Relaxed crystal structures

Tl2PbS2 (P-3m1), relaxed in r2SCAN:
{"group": "P-3m1", "cell": {"a": 4.185, "c": 9.823}, "sites": [["Tl", "2d", "1/3", "2/3", 0.3465], ["Pb", "1a", 0, 0, 0], ["S", "2d", "1/3", "2/3", 0.8237]]}

CsRuSe2 (C2/c), no spin, relaxed in r2SCAN:
{"group": "C2/c", "cell": {"a": 7.79, "b": 12.408, "c": 5.671, "beta": 111.42}, "sites": [["Cs", "4e", 0, 0.1428, 0.25], ["Ru", "4e", 0, 0.4989, 0.25], ["Se", "8f", 0.1872, 0.3928, 0.0928]]}
